La3NiAl5 (P-62m)

The starting structure is a guess, made by putting other elements into a known structure and scaling its cell.

Method
r2SCAN: meta-GGA DFT (our DFT code), gave the structure
HSE06: hybrid DFT (our DFT code), relaxed for itself

Computing times, on virtual CPUs of a shared AMD EPYC server
Method | k-points | One run
r2SCAN (our DFT code) | 5×5×7 | 36 s on 1 CPU
SCAN (VASP) | 5×5×7 | not given
HSE06 (our DFT code) | 5×5×7 | 73 s on 4 CPUs
PBEsol+DMFT (w2dynamics) | 8×6×6 | not given
One run is the wall time to compute the 9-atom cell from scratch, at fixed geometry with those k-points, plus any analysis of its bands, orbitals and charges, which differs between methods. DMFT's k-points and times are for primitive cells, which can have fewer atoms, and one run covers its bands and all the iterations of its loop.

The properties listed below are for a state with no moment on Ni. The resistivity is only the part that phonons cause in a perfect, ordered crystal, by the Boltzmann equation with harmonic phonons and no thermal expansion. In tests, half of 74 compounds measured 1.1 to 2 times r2SCAN's value, or 1.2 to 2.1 times PBEsol's, in part from their defects. A quarter measured more, carbides often several times as much, and a few about a third less than was computed. With a mean free path under about 3 nm a real metal's resistivity begins to saturate. That is left out, and may be why PBEsol puts titanium's and vanadium's about 25% high. Vanadium's is 60% high in r2SCAN, which makes its coupling too strong. The mean over directions is the inverse of the mean conductivity, and is near a polycrystal's value. HSE06 tends to make a metal's bands too wide and its moments too large, so a GGA is often nearer to measurement.

Properties
Property | r2SCAN | HSE06
Formation energy (eV/atom) | −0.465 | −0.522
Volume per atom (Å³) | 22.92 | 22.93
Resistivity from phonons at 300 K (mean over directions), in μΩ cm | 94.9 | n/a
Bulk modulus (GPa) | n/a | 68

It has no band gap in r2SCAN. It has none in HSE06 either. Dynamical mean-field theory (PBEsol+DMFT in w2dynamics; U = 8.5 eV and J = 0.93 eV on Ni d; no 4f states) describes the paramagnet at 600 K. Such results depend on U and J. The paramagnet is a Fermi liquid. It has a mass enhancement of 1.0 and no large unscreened d moment.

Stability
At 0 K, r2SCAN finds no imaginary vibration in a supercell of 108 atoms.

Structure
data_La3NiAl5
_symmetry_space_group_name_H-M 'P-62m'
_symmetry_Int_Tables_number 189
_cell_length_a 7.243
_cell_length_b 7.243
_cell_length_c 4.54
_cell_angle_alpha 90
_cell_angle_beta 90
_cell_angle_gamma 120
loop_
_atom_site_label
_atom_site_fract_x
_atom_site_fract_y
_atom_site_fract_z
Al1 0.3333 0.6667 0.5
Al2 0 0.2242 0.5
Ni1 0 0 0
La1 0 0.6022 0